Relaxed point defects in BaSbO3 (R-3)

Each is one defect in a periodic cell, named by the atoms that it adds and removes. Nearby atoms may have rearranged, and its site needn't be the most stable one. Unless it was free, the lattice is the bulk crystal's, which may come from another functional.

One Ba vacancy (Ba11O36Sb12, charge -2), loosely relaxed in r2SCAN:
59
Lattice="0 3.468 9.7679 0 10.404 0 -9.0101 5.202 0" pbc="T T T"
Sb -2.911 5.245 0.041
Sb -6.083 10.444 0.069
O -0.122 1.721 0.849
O -1.451 9.517 0.871
O -7.557 14.833 0.93
O -4.228 4.252 1.15
O -1.393 4.501 1.205
Ba -6.03 6.893 1.222
O -7.538 9.514 1.186
O -4.681 9.557 1.198
Ba -2.988 12.09 1.237
O -3.05 6.823 1.278
Ba -0.002 7.067 1.259
O -6.133 12.004 1.309
Sb -9.008 8.677 2.355
Sb -2.935 8.678 2.556
Sb -6.103 13.867 2.592
Ba -3.027 5.175 3.612
Ba -5.981 10.368 3.636
O -8.92 10.478 3.556
O -4.417 7.831 3.736
O -4.633 12.966 3.75
O -1.845 2.73 3.798
O -5.808 5.319 3.768
O -1.494 7.571 3.764
O -7.177 7.879 3.766
O -3.158 10.547 3.769
O -7.531 12.883 3.806
Sb -0.007 6.791 4.849
Sb -5.88 6.96 4.906
Sb -3.118 12.182 4.913
O -1.4 5.683 5.87
O -7.563 11.049 5.931
O -4.359 6.275 5.989
Ba -8.967 8.46 5.95
O -4.574 11.372 6.013
O -5.814 8.664 6.086
Ba -2.898 8.753 6.146
O -3.343 13.877 6.091
O -0.08 8.16 6.194
O -1.816 11.515 6.234
Ba -6.139 13.934 6.172
O -7.144 16.619 6.213
Sb -2.915 5.151 7.203
Sb -6.061 10.351 7.227
Sb -0.01 10.453 7.417
O -1.416 4.09 8.351
O -7.624 9.432 8.421
O -8.884 17.352 8.447
Ba -8.961 12.09 8.537
Ba -5.896 6.969 8.6
O -2.685 7.218 8.577
Ba -3.151 12.169 8.585
O -6.151 12.383 8.614
O -4.339 9.49 8.679
O -7.581 14.794 8.733
O -4.709 14.799 8.74
O -1.5 9.78 8.752
Sb -0.014 3.457 9.642

One Sb vacancy (Ba12O36Sb11, charge +1), loosely relaxed in r2SCAN:
59
Lattice="0 3.468 9.7679 0 10.404 0 -9.0101 5.202 0" pbc="T T T"
Sb -0.005 0.084 0.046
Ba -8.999 12.098 0.942
O -4.581 9.522 1.15
O -4.435 4.337 1.152
O -1.485 4.258 1.242
O -3.016 6.822 1.182
Ba -6.003 6.952 1.225
O -7.536 9.467 1.242
O -1.464 9.672 1.241
O -5.973 12.02 1.177
Ba -3.01 12.146 1.233
O -7.542 14.876 1.233
O -9.001 6.992 1.316
Sb -0.002 3.468 2.442
Sb -2.927 8.668 2.441
Sb -6.085 13.874 2.443
O -1.476 2.671 3.641
O -0.012 5.148 3.568
O -1.469 7.666 3.65
O -7.527 7.88 3.641
O -7.548 12.87 3.642
Ba -3.009 5.187 3.659
O -5.995 5.316 3.701
O -4.577 7.801 3.731
Ba -6.002 10.396 3.652
O -3.038 10.522 3.707
O -4.43 13.02 3.735
Ba -0.011 10.444 3.941
Sb -9.007 12.055 4.838
Sb -5.953 6.971 4.896
Sb -3.067 12.172 4.898
O -1.474 5.972 6.034
O -7.542 11.166 6.029
O -1.681 11.417 5.991
O -9.005 13.632 5.953
O -7.337 16.627 5.99
O -4.469 6.106 6.098
O -5.949 8.68 6.094
O -4.553 11.328 6.103
O -3.034 13.881 6.099
Ba 0.001 3.285 6.193
Ba -2.805 8.769 6.178
Ba -6.198 13.979 6.175
Sb -3.015 5.201 7.323
Sb -5.997 10.406 7.327
Ba -6.206 6.837 8.472
Ba -0.002 7.12 8.456
Ba -2.816 12.033 8.475
O -4.458 14.682 8.548
O -1.47 4.44 8.622
O -3.062 6.925 8.557
O -4.542 9.5 8.553
O -7.538 9.634 8.618
O -5.978 12.13 8.552
O -1.675 9.384 8.661
O -0.007 12.38 8.699
O -7.328 14.593 8.661
Sb -3.059 8.635 9.756
Sb -5.944 13.838 9.754

One Sb vacancy (Ba12O36Sb11, charge -1), loosely relaxed in r2SCAN:
59
Lattice="0 3.468 9.7679 0 10.404 0 -9.0101 5.202 0" pbc="T T T"
Sb -2.996 5.202 0
Sb -6.015 10.405 0.003
Ba -6.185 6.83 1.143
Ba 0.001 7.165 1.13
Ba -2.824 12.036 1.146
O -4.471 4.299 1.231
O -1.477 4.362 1.237
O -3.051 6.936 1.237
O -4.567 9.468 1.247
O -7.559 9.595 1.229
O -5.93 12.139 1.234
O -9.001 7.144 1.331
O -1.708 9.449 1.307
O -7.319 14.627 1.324
Sb -3.063 8.645 2.436
Sb -5.942 13.841 2.439
Sb 0.001 3.523 2.459
Ba -0.005 10.411 3.359
O -1.439 2.685 3.634
O -5.932 5.114 3.615
O -0.016 5.168 3.58
O -4.49 7.798 3.585
O -1.63 7.832 3.604
O -7.545 7.915 3.621
O -3.1 10.315 3.617
O -7.347 13.001 3.618
O -4.486 13.031 3.57
Ba -2.997 5.197 3.66
Ba -6.018 10.403 3.661
Sb -6.038 6.938 4.884
Sb 0 6.936 4.885
Sb -2.972 12.137 4.887
Ba -2.994 8.672 6.109
O -1.465 11.16 6.149
Ba -6.013 13.877 6.11
O -7.571 16.39 6.137
O -4.525 6.043 6.201
O -1.664 6.074 6.152
O -5.91 8.759 6.153
O -7.38 11.243 6.166
O -4.52 11.277 6.185
O -8.995 13.908 6.19
O -3.078 13.961 6.156
Ba -9.004 8.665 6.411
Sb -3.069 5.234 7.332
Sb -5.946 10.43 7.334
Sb -0.002 10.351 7.313
O -1.692 4.448 8.447
O -0.009 11.933 8.44
O -3.08 6.935 8.537
O -1.452 9.478 8.542
O -7.302 9.626 8.463
O -4.443 9.606 8.524
O -5.959 12.14 8.534
O -7.532 14.712 8.532
O -4.539 14.776 8.539
Ba -6.186 7.039 8.626
Ba -9.009 11.91 8.639
Ba -2.825 12.243 8.625

One Sb vacancy (Ba12O36Sb11, charge -3), loosely relaxed in r2SCAN:
59
Lattice="0 3.468 9.7679 0 10.404 0 -9.0101 5.202 0" pbc="T T T"
Sb -5.934 10.456 0.013
Sb -0.063 10.44 0.054
O -4.359 4.111 1.025
Ba -0.051 6.914 0.953
O -3.259 6.728 1.119
Ba -6.005 6.899 1.142
O -7.278 9.4 1.11
O -1.554 4.463 1.196
O -1.393 9.446 1.236
O -4.465 9.86 1.22
O -7.54 14.908 1.163
O -0.201 1.593 1.289
O -6.228 12.058 1.269
Ba -2.963 12.183 1.283
Sb -0.005 3.467 2.444
Sb -6.064 13.811 2.418
Sb -2.948 8.732 2.464
Ba -6.052 10.364 3.601
O -8.816 10.539 3.598
O -2.78 10.486 3.612
O -7.62 13.092 3.643
Ba -3.01 5.239 3.739
O -1.472 7.632 3.723
O -7.462 7.677 3.689
O -4.543 12.684 3.661
O -1.728 2.74 3.776
O -5.754 5.412 3.765
O -4.656 8.028 3.856
Ba -8.956 15.624 3.931
Sb -8.947 12.102 4.83
Sb -5.988 7.018 4.914
Sb -3.078 12.085 4.87
O -4.417 10.903 5.896
O -7.343 11.446 5.913
O -1.2 5.925 5.988
O -1.652 11.365 5.971
O -8.995 13.678 5.973
O -7.339 16.539 6.001
O -6.353 8.703 6.069
O -3.386 13.587 6.075
Ba -0.098 3.238 6.229
O -4.538 6.439 6.156
Ba -2.746 8.71 6.189
Ba -6.168 14.049 6.196
Sb -5.979 10.377 7.163
Sb -3.031 5.23 7.488
Ba -8.908 12.37 8.426
Ba -6.269 6.902 8.464
O -4.474 9.168 8.494
Ba -2.844 11.957 8.453
O -2.658 6.903 8.582
O -5.622 12.424 8.575
O -1.67 4.16 8.739
O -1.672 9.47 8.652
O -7.812 9.684 8.666
O -0.018 12.331 8.678
O -7.357 14.647 8.678
O -4.595 15.106 8.754
Sb -3.026 8.59 9.737

One Sb vacancy (Ba12O36Sb11, charge -2, atomic moments summing to 1 μB), loosely relaxed in r2SCAN:
59
Lattice="0 3.468 9.7679 0 10.404 0 -9.0101 5.202 0" pbc="T T T"
Sb -6.018 10.405 0.009
Ba -6.181 6.83 1.135
Ba -0.008 7.173 1.132
Ba -2.82 12.031 1.139
O -0.018 1.918 1.335
O -4.516 4.244 1.267
O -1.445 4.353 1.303
O -3.078 6.989 1.281
O -7.564 9.52 1.261
O -4.512 9.499 1.318
O -1.68 9.455 1.327
O -6.031 12.179 1.282
O -7.344 14.67 1.351
Sb -3.048 8.652 2.447
Sb -5.964 13.85 2.447
Sb -9.006 8.709 2.46
Ba -0.003 10.404 3.392
O -1.435 2.692 3.645
O -5.897 5.107 3.634
O -4.471 7.838 3.634
O -1.625 7.812 3.607
O -7.543 7.863 3.603
O -8.964 10.336 3.612
O -4.526 13.003 3.583
Ba -2.993 5.193 3.654
O -3.039 10.308 3.653
Ba -6.017 10.406 3.652
O -7.375 13.055 3.652
Sb -6.028 6.941 4.884
Sb 0 6.937 4.885
Sb -2.982 12.134 4.887
O -1.636 6.02 6.118
Ba -2.992 8.668 6.118
O -5.971 8.767 6.117
O -4.539 11.237 6.135
Ba -6.017 13.882 6.117
O -3.114 13.967 6.136
O -7.575 16.384 6.125
O -4.484 6.072 6.188
O -0.047 8.74 6.159
O -1.468 11.212 6.168
O -7.385 11.262 6.163
Ba -9.008 8.67 6.378
Sb -3.046 5.225 7.323
Sb -5.962 10.423 7.323
Sb -0.005 10.366 7.311
O -1.666 4.405 8.419
O -7.331 9.621 8.443
O -8.992 17.157 8.435
O -2.979 6.896 8.488
O -4.498 9.577 8.452
O -1.446 9.555 8.509
O -5.933 12.086 8.489
O -7.565 14.722 8.468
O -4.494 14.831 8.504
Ba -6.19 7.044 8.631
Ba -9.003 11.902 8.638
Ba -2.828 12.245 8.635
Sb -2.992 8.67 9.761

One O vacancy (Ba12O35Sb12, charge -2), loosely relaxed in r2SCAN:
59
Lattice="0 3.468 9.7679 0 10.404 0 -9.0101 5.202 0" pbc="T T T"
Sb -2.883 5.163 0.037
Sb -9.008 5.37 0.117
O -1.263 4.526 1.013
O -4.591 9.663 0.996
O -7.375 9.205 1.079
O -7.277 14.954 1.119
O -2.901 6.782 1.227
Ba -5.779 6.949 1.199
Ba -0.001 6.957 1.207
O -4.049 4.232 1.295
O -6.329 11.852 1.288
Ba -3.207 12.094 1.273
O -1.31 9.387 1.384
Sb -9.001 8.513 2.285
Sb -2.924 8.672 2.485
Sb -6.077 13.964 2.474
O -8.852 10.064 3.432
O -5.806 5.304 3.613
O -7.587 7.503 3.599
O -4.811 7.916 3.632
Ba -6.034 10.38 3.638
O -1.678 2.649 3.681
Ba -2.967 5.159 3.7
Ba -0.054 10.446 3.706
O -2.913 10.507 3.699
O -7.624 13.408 3.667
O -1.741 7.762 3.859
O -4.503 12.827 3.888
Sb -6.069 6.95 4.804
Sb -2.98 12.119 4.904
Sb -9.009 12.198 4.919
O -4.589 6.354 5.925
O -6.339 8.584 5.916
O -1.426 11.346 5.944
O -7.366 16.319 5.923
Ba -0.034 3.421 6.072
O -4.214 11.187 6.126
O -7.268 11.554 6.096
O -2.963 13.712 6.102
Ba -5.851 13.952 6.114
O -0.165 8.632 6.166
Ba -3.136 8.682 6.151
O -1.324 5.912 6.289
Sb -0.03 10.357 7.31
Sb -6.092 10.485 7.322
Sb -2.918 5.223 7.399
O -7.721 9.76 8.403
Ba -6.065 7.007 8.49
O -1.633 9.626 8.529
Ba -8.998 12.166 8.512
O -5.915 12.277 8.478
O -2.775 7.007 8.606
Ba -2.999 12.131 8.575
O -1.756 4.211 8.705
O -7.655 14.511 8.681
O -4.892 14.943 8.66
O -8.941 17.662 8.732
O -4.401 9.29 8.785
Sb -6.104 13.845 9.757

One interstitial Ba atom (Ba13O36Sb12, charge +2), loosely relaxed in r2SCAN:
61
Lattice="0 3.468 9.7679 0 10.404 0 -9.0101 5.202 0" pbc="T T T"
Sb -3.032 4.796 0.105
Sb -6.121 10.39 0.109
O -1.358 9.455 0.789
O -4.374 3.589 0.904
O -7.53 14.74 1.12
O -1.416 4.072 1.218
Ba -0.09 6.948 1.232
Ba -2.867 11.733 1.191
O -7.633 9.392 1.275
O -6.361 12.012 1.334
O -8.964 6.8 1.409
O -4.864 9.613 1.404
Ba -6.277 6.792 1.499
O -3.614 6.713 1.93
Sb -0.009 3.375 2.429
Sb -5.869 13.636 2.378
Sb -3.089 8.516 2.739
O -4.376 12.531 3.375
O -1.447 2.595 3.572
Ba -2.923 5.011 3.636
O -0.042 5.108 3.553
O -1.505 7.607 3.687
O -7.545 7.825 3.656
Ba -6.13 10.414 3.721
O -2.586 10.413 3.737
O -7.67 12.896 3.717
O -5.7 5.529 3.764
Ba -8.849 15.511 3.771
O -4.533 8.232 4.097
Sb -2.952 12.061 4.711
Sb -0.056 6.886 4.86
Sb -5.884 7.016 4.961
O -3.26 13.784 5.579
O -1.535 5.93 5.873
Ba -8.867 8.712 5.884
O -1.362 11.554 5.892
O -0.142 8.434 6.042
O -7.72 11.208 5.976
O -4.241 11.255 5.966
O -7.212 16.473 5.986
O -6.245 8.639 6.076
O -4.395 6.503 6.208
Ba -2.873 8.92 6.233
Ba -6.047 13.751 6.196
Sb -2.982 5.52 7.185
Sb -6.028 10.21 7.369
Sb -0.013 10.53 7.393
Ba -2.352 13.012 7.762
O -2.593 7.083 8.329
O -8.76 17.629 8.297
O -4.685 9.12 8.445
Ba -6.088 6.788 8.536
O -1.602 10.222 8.515
Ba -8.848 12.114 8.513
O -1.08 4.561 8.652
O -6.101 12.243 8.74
O -7.405 9.603 8.758
O -7.596 14.657 8.803
O -4.711 14.69 8.79
Ba -3.775 11.25 9.547
Sb -8.877 8.673 9.744

One interstitial Sb atom (Ba12O36Sb13, charge +1), loosely relaxed in r2SCAN:
61
Lattice="0 3.468 9.7679 0 10.404 0 -9.0101 5.202 0" pbc="T T T"
Sb -3.026 5.165 0.183
O -7.38 4.623 0.925
O -0.119 1.64 0.963
Ba -2.932 12.121 1.044
O -6.108 12.184 1.041
Sb -2.977 8.588 1.088
O -7.421 9.692 1.052
O -4.327 4.052 1.207
Ba -6.152 7.015 1.233
Ba -8.904 12.083 1.245
O -1.511 4.456 1.291
O -1.028 9.403 1.262
O -4.68 9.853 1.263
O -3.353 6.576 1.521
Sb -5.905 13.812 2.338
Sb -0.094 3.495 2.473
O -2.585 10.77 3.276
O -1.328 7.49 3.543
O -4.486 12.81 3.453
O -1.676 2.893 3.589
O -4.941 7.883 3.583
Ba -6.12 10.419 3.583
Ba -8.835 15.52 3.597
Ba -3.066 5.212 3.727
Sb -3.003 8.757 3.718
O -8.938 10.364 3.782
O -7.585 12.826 3.765
O -5.86 5.28 3.925
O -7.619 7.514 3.928
Sb -2.974 12.178 4.605
Sb -9.009 12.068 4.889
Sb -6.034 6.946 4.953
O -4.297 11.116 5.589
O -1.516 11.546 5.765
O -3.266 13.828 5.796
O -1.413 6.043 6.046
O -0.038 8.483 6.006
Ba -6.08 13.798 5.995
Ba -0.066 3.456 6.054
O -4.422 6.443 6.098
O -6.238 8.569 6.122
O -7.546 11.262 6.078
O -7.28 16.322 6.225
Ba -2.841 8.793 6.749
Sb -3.033 5.261 7.252
Sb -6.154 10.328 7.26
Sb -8.851 15.703 7.353
Ba -3.179 12.148 7.807
O -7.682 9.681 8.41
O -1.503 3.949 8.535
O -7.516 14.711 8.526
O -4.65 14.787 8.524
O -8.717 17.413 8.499
Ba -5.937 6.969 8.554
Ba -8.961 12.191 8.587
O -5.975 12.312 8.569
O -2.791 7.003 8.701
O -4.497 9.305 8.829
O -1.691 9.689 8.976
Sb -8.966 8.647 9.665
Sb -6.02 13.939 9.691

One interstitial Sb atom (Ba12O36Sb13, charge +3), loosely relaxed in r2SCAN:
61
Lattice="0 3.468 9.7679 0 10.404 0 -9.0101 5.202 0" pbc="T T T"
Sb -3.048 5.028 0.059
Sb -6.231 10.388 0.09
Ba -3.024 11.844 0.848
O -1.389 4.309 0.942
O -4.331 3.897 1.023
O -1.302 9.542 0.96
O -0.002 1.68 1.109
O -7.478 14.917 1.098
Ba -0.167 6.941 1.214
O -7.677 9.587 1.186
O -6.392 12.088 1.198
O -3.202 6.452 1.393
O -4.906 9.724 1.391
Ba -6.153 6.886 1.452
Sb -0.241 3.387 2.271
Sb -6.049 13.731 2.381
Sb -3.058 8.651 2.77
O -2.272 2.768 2.931
Ba -6.315 10.301 3.609
O -2.858 10.431 3.616
O -7.736 13.113 3.629
Ba -8.83 15.595 3.558
Ba -3.03 5.279 3.702
O -0.181 5.487 3.708
O -5.78 5.354 3.856
O -7.298 7.674 3.927
O -1.565 7.95 3.91
O -4.883 12.537 3.885
O -4.473 7.978 3.996
Sb -3.055 12.202 4.372
Sb -0.025 7.052 4.873
Sb -5.922 6.9 5.043
O -1.171 11.998 5.219
O -2.909 13.788 5.673
Ba -8.659 8.995 5.921
O -7.615 11.444 5.968
O -4.41 6.21 6.146
O -1.487 6.215 6.101
O -8.999 13.858 6.092
O -3.559 11.357 6.174
Ba -5.934 13.756 6.173
O -7.239 16.209 6.213
O -6.02 8.479 6.292
Ba -2.941 8.718 6.282
Sb -2.03 12.4 6.952
Sb -2.908 5.346 7.257
Sb -8.829 15.598 7.297
Sb -5.928 10.3 7.521
O -1.175 4.327 8.423
O -8.647 17.506 8.43
O -2.912 6.985 8.465
Ba -8.958 12.105 8.493
Ba -5.965 6.841 8.61
O -7.456 9.645 8.57
O -7.702 14.64 8.604
O -1.859 9.593 8.713
O -4.879 14.637 8.693
O -4.656 9.358 8.823
O -6.139 12.149 8.79
Ba -3.498 11.837 9.439
Sb -8.916 8.652 9.661

One interstitial Sb atom (Ba12O36Sb13, charge -1), loosely relaxed in r2SCAN:
61
Lattice="0 3.468 9.7679 0 10.404 0 -9.0101 5.202 0" pbc="T T T"
Sb -6.167 10.42 0.02
Sb -3.055 5.228 0.144
Ba -3.046 12.073 0.709
O -0.303 1.87 0.825
O -7.501 4.801 1.053
O -7.656 9.596 1.105
O -4.293 4.051 1.192
O -1.455 4.556 1.242
Ba -0.037 6.935 1.213
O -1.213 9.58 1.179
O -6.195 12.096 1.203
Ba -6.09 7.038 1.314
O -4.902 9.64 1.268
O -3.362 6.661 1.452
Sb -0.266 3.345 2.278
Sb -6.045 13.84 2.439
Sb -2.912 8.644 2.884
O -2.039 2.499 3.019
Ba -3.073 5.058 3.625
O -1.603 7.36 3.639
Ba -6.328 10.27 3.584
O -7.775 13.005 3.558
Ba -8.756 15.675 3.624
O -0.032 5.261 3.817
O -5.838 5.393 3.805
Sb -3.423 11.658 3.814
O -7.248 7.732 3.946
O -4.853 13.172 3.899
O -4.444 7.974 4.021
O -2.194 9.896 4.264
Sb -0.033 6.953 4.842
Sb -5.873 6.919 5.038
O -0.672 11.894 5.701
O -0.067 8.569 5.919
O -4.658 10.929 5.853
O -2.802 14.099 5.893
O -7.545 11.459 5.952
O -4.351 6.141 6.075
Ba -8.732 8.968 6.095
O -1.389 6.122 6.174
Sb -2.576 12.137 6.225
Ba -6.042 13.806 6.183
O -7.147 16.263 6.281
O -5.982 8.407 6.353
Ba -2.952 8.621 6.406
Sb -2.885 5.186 7.23
Sb -5.927 10.386 7.347
Sb -8.875 15.836 7.304
O -7.803 9.701 8.498
Ba -8.963 12.284 8.461
O -1.52 14.239 8.454
O -6.064 12.258 8.628
O -7.595 14.692 8.633
O -4.797 14.693 8.609
O -8.642 17.377 8.618
Ba -5.926 6.929 8.656
O -2.802 7.191 8.687
O -4.578 9.431 8.791
O -1.787 9.788 8.915
Ba -3.172 12.099 9.364
Sb -8.999 8.71 9.674

One interstitial O atom (Ba12O37Sb12, charge +2), loosely relaxed in r2SCAN:
61
Lattice="0 3.468 9.7679 0 10.404 0 -9.0101 5.202 0" pbc="T T T"
Sb -2.981 5.593 0.203
O -2.121 7.428 0.513
O -4.561 9.495 1.056
O -0.042 1.844 1.179
O -4.61 4.117 1.186
Ba -6.222 6.966 1.218
O -7.49 9.558 1.211
O -1.405 9.83 1.212
Ba -8.753 12.13 1.231
O -5.953 12.061 1.243
Ba -3.001 12.186 1.203
O -7.521 14.764 1.221
O -1.45 4.444 1.302
O -3.81 6.51 1.844
Sb -2.951 8.361 2.131
Sb -0.005 3.523 2.453
Sb -5.978 13.915 2.454
O -1.396 7.674 3.609
Ba -5.87 10.365 3.645
Ba -0.113 10.404 3.628
O -7.45 12.986 3.645
O -1.517 2.692 3.701
O -6.079 5.196 3.677
O -7.576 7.807 3.668
O -8.917 10.378 3.693
O -4.504 13.092 3.729
Ba -2.979 5.146 3.789
O -3.016 10.625 3.769
O -4.661 7.886 3.892
Sb -8.982 12.127 4.847
Sb -6.019 6.946 4.892
Sb -3.005 12.186 4.874
O -8.979 13.871 5.981
O -4.53 5.991 6.089
O -1.501 6.034 6.053
Ba -8.963 8.69 6.102
Ba -3.002 8.69 6.064
O -7.525 11.291 6.084
O -4.51 11.386 6.109
O -1.5 11.398 6.09
Ba -6.067 13.903 6.089
O -2.993 13.924 6.096
O -7.473 16.51 6.06
O -6.041 8.656 6.194
Sb -3.007 5.215 7.3
Sb -0.014 10.435 7.312
Sb -6.015 10.46 7.339
O -1.399 9.428 8.305
O -3.008 6.79 8.389
Ba -3.023 12.294 8.368
O -1.489 4.349 8.455
Ba -0.109 6.996 8.529
O -6.107 12.239 8.492
O -4.488 14.723 8.487
O -8.955 17.436 8.515
Ba -5.905 6.987 8.575
O -7.553 9.588 8.572
O -4.532 9.701 8.588
O -7.422 14.784 8.563
Sb -0.014 3.49 9.742
Sb -5.99 13.872 9.729

One interstitial O atom (Ba12O37Sb12, charge -2), loosely relaxed in r2SCAN:
61
Lattice="0 3.468 9.7679 0 10.404 0 -9.0101 5.202 0" pbc="T T T"
Sb -0.088 10.354 0.018
Sb -5.906 10.504 0.001
Sb -2.991 5.487 0.143
O -3.969 7.339 0.438
O -1.491 9.193 0.924
O -1.397 4.166 0.985
O -4.307 4.485 1.14
O -7.25 9.573 1.094
O -4.408 9.898 1.11
O -5.997 12.114 1.232
Ba -3.011 12.217 1.236
O -7.712 14.749 1.181
Ba -8.821 12.114 1.269
O -0.278 1.406 1.351
Ba -6.339 6.876 1.398
O -2.246 6.415 1.805
Sb -3.076 8.339 2
Sb -0.179 3.526 2.444
Sb -5.979 13.839 2.564
O -1.737 2.883 3.626
Ba -5.899 10.299 3.598
O -2.886 10.648 3.597
O -4.795 7.741 3.723
Ba -0.103 10.313 3.671
O -8.979 10.494 3.676
O -4.579 12.866 3.743
O -7.469 12.98 3.663
Ba -3.036 5.285 3.948
O -1.254 7.852 3.936
O -5.99 5.199 3.958
O -7.596 7.524 4.02
Sb -2.993 12.131 4.806
Sb -8.873 12.123 4.916
Sb -6.034 6.923 5.004
O -7.366 11.248 5.842
O -1.464 11.472 5.865
Ba -2.808 8.69 6.042
O -4.333 11.054 5.983
O -3.183 13.66 5.971
O -1.189 6.08 6.139
O -4.494 6.357 6.12
O -6.127 8.646 6.123
Ba -8.98 8.729 6.125
O -8.717 13.701 6.156
Ba -5.948 13.86 6.152
O -7.252 16.419 6.342
Sb -5.793 10.303 7.308
Sb -8.844 15.661 7.389
Sb -2.983 5.363 7.473
O -4.333 9.137 8.275
Ba -2.947 12.248 8.307
O -5.852 12.552 8.444
O -8.885 17.515 8.453
O -2.776 6.978 8.577
Ba -8.903 12.175 8.558
O -4.602 15.054 8.648
O -1.544 4.215 8.67
Ba -5.964 7.037 8.68
O -7.457 14.847 8.707
O -7.726 9.618 8.77
O -1.607 9.659 8.753

One interstitial O atom (Ba12O37Sb12, charge -4), loosely relaxed in r2SCAN:
61
Lattice="0 3.468 9.7679 0 10.404 0 -9.0101 5.202 0" pbc="T T T"
Sb -5.956 10.361 0.017
Sb -3.047 5.473 0.28
O -2.117 7.445 0.43
O -0.165 1.883 0.818
O -4.344 9.457 0.845
O -7.511 4.755 0.972
O -5.708 12.019 1.111
Ba -2.934 11.963 1.143
Ba -8.661 12.363 1.188
O -1.227 9.756 1.275
O -1.189 4.866 1.358
Ba -6.291 7.101 1.411
O -7.142 9.711 1.464
O -3.957 3.944 1.615
O -3.869 6.511 1.844
Sb -2.934 8.375 2.019
Sb -0.068 3.635 2.451
Sb -5.673 13.92 2.468
O -1.717 2.753 3.444
O -2.833 10.589 3.547
Ba -8.939 15.519 3.521
O -1.406 7.547 3.668
O -7.629 12.89 3.653
O -4.899 8.018 3.848
Ba -5.977 10.426 3.829
O -4.644 12.814 3.814
O -5.707 5.173 3.9
Ba -2.93 5.219 3.88
O -8.923 10.331 3.928
O -7.598 7.37 3.978
Sb -2.906 12.105 4.712
Sb -8.97 12.142 4.864
Sb -6.002 6.902 5.003
Ba -2.98 8.698 5.739
O -1.235 11.435 5.723
O -2.932 13.66 5.84
O -8.981 13.939 5.831
O -4.101 11.16 5.936
O -7.556 11.504 6.038
Ba -0.011 3.472 6.111
O -1.337 6.237 6.137
O -4.379 6.466 6.089
Ba -6.003 13.764 6.118
O -7.034 16.201 6.225
O -6.289 8.5 6.258
Sb -0.135 10.363 7.176
Sb -3.024 5.277 7.34
Sb -6.08 10.292 7.538
O -1.766 9.507 7.874
Ba -3.035 12.2 8.214
O -7.861 9.801 8.32
O -4.691 14.587 8.414
O -1.59 4.107 8.528
Ba -0.13 7.102 8.508
Ba -6 6.838 8.564
O -8.876 17.586 8.552
O -2.989 6.653 8.68
O -6.207 12.163 8.73
O -7.493 14.598 8.825
O -5.095 9.36 9.019
Sb -0.031 3.588 9.669

One interstitial O atom (Ba12O37Sb12, charge +1, atomic moments summing to 0.9 μB), loosely relaxed in r2SCAN:
61
Lattice="0 3.468 9.7679 0 10.404 0 -9.0101 5.202 0" pbc="T T T"
Sb -3.003 5.573 0.247
O -2.113 7.421 0.542
O -4.562 9.444 1.01
O -0.06 1.855 1.182
O -4.598 4.098 1.188
Ba -6.255 6.971 1.187
O -7.486 9.576 1.17
O -1.472 9.842 1.222
O -5.936 12.044 1.233
Ba -8.746 12.121 1.24
Ba -3.005 12.187 1.208
O -7.513 14.725 1.252
O -1.472 4.475 1.367
O -3.851 6.514 1.85
Sb -2.969 8.378 2.127
Sb -0.023 3.531 2.464
Sb -5.972 13.905 2.453
Ba -5.87 10.356 3.643
Ba -0.116 10.396 3.625
O -1.525 2.683 3.732
O -6.069 5.211 3.708
O -1.372 7.686 3.663
O -7.518 7.779 3.736
O -8.911 10.398 3.745
O -7.463 12.926 3.705
O -4.484 13.092 3.742
Ba -2.984 5.171 3.809
O -3.023 10.616 3.78
O -4.628 7.891 3.955
Sb -6.019 6.943 4.892
Sb -8.971 12.134 4.859
Sb -3.001 12.187 4.873
O -8.932 13.89 5.988
O -4.549 5.989 6.104
O -1.48 6.05 6.069
Ba -8.956 8.696 6.112
Ba -3 8.696 6.089
O -7.504 11.29 6.094
O -4.542 11.379 6.099
O -1.481 11.368 6.078
Ba -6.052 13.901 6.068
O -2.999 13.908 6.091
O -7.484 16.503 6.084
O -6.041 8.696 6.199
Sb -3.012 5.21 7.303
Sb -6.027 10.47 7.317
Sb -8.984 15.642 7.303
O -1.342 9.447 8.255
O -1.524 4.339 8.422
O -3.02 6.788 8.388
O -6.127 12.238 8.42
Ba -3.013 12.25 8.362
Ba -0.112 7.001 8.528
O -7.481 9.662 8.466
O -4.581 9.768 8.493
O -4.488 14.703 8.47
O -7.434 14.829 8.489
O -8.96 17.368 8.457
Ba -5.907 7.015 8.568
Sb -5.987 13.864 9.706
Sb -0.049 13.888 9.752

One interstitial O atom (Ba12O37Sb12, charge -3, atomic moments summing to 0.9 μB), loosely relaxed in r2SCAN:
61
Lattice="0 3.468 9.7679 0 10.404 0 -9.0101 5.202 0" pbc="T T T"
Sb -0.086 10.331 0.01
Sb -3.014 5.601 0.15
O -4.029 7.409 0.431
O -1.477 9.142 0.919
O -4.296 10.001 0.999
O -1.217 4.196 1.086
Ba -2.977 12.325 1.149
O -7.131 9.608 1.176
O -5.976 12.19 1.18
O -7.715 14.758 1.18
O -0.301 1.372 1.348
O -4.457 4.517 1.338
Ba -8.808 12.111 1.328
Ba -6.373 6.892 1.452
O -2.247 6.519 1.801
Sb -3.093 8.434 1.981
Sb -0.092 3.497 2.519
Sb -5.936 13.903 2.54
O -2.829 10.663 3.521
O -1.715 2.898 3.617
Ba -5.891 10.349 3.579
O -4.555 12.828 3.596
O -0.007 5.258 3.654
O -4.968 7.801 3.678
Ba -0.129 10.247 3.669
O -7.541 12.94 3.749
Ba -3 5.306 3.89
O -5.818 5.164 4.021
O -1.326 7.8 4
O -7.705 7.253 4.211
Sb -3.009 12.13 4.745
Sb -8.911 12.076 4.941
Sb -5.999 6.881 5.062
O -7.424 11.141 5.823
O -4.39 11.035 5.871
O -1.55 11.491 5.874
O -3.296 13.658 5.88
O -4.278 6.529 6.048
O -1.229 5.95 6.112
O -6.206 8.625 6.135
Ba -9.002 8.688 6.147
Ba -2.741 8.744 6.113
Ba -6.006 13.775 6.115
O -8.798 13.561 6.265
O -6.913 16.305 6.516
Sb -5.844 10.297 7.255
Sb -3.004 5.358 7.356
Sb -8.848 15.653 7.452
O -4.392 9.199 8.203
Ba -3.005 12.305 8.259
O -2.691 6.892 8.491
O -5.877 12.587 8.456
O -8.811 17.477 8.456
O -1.512 4.136 8.645
Ba -8.919 12.121 8.61
O -4.701 15.123 8.57
Ba -5.946 7.081 8.697
O -1.528 9.857 8.661
O -7.705 9.603 8.78
O -7.598 14.787 8.798
Sb -5.889 14.021 9.752
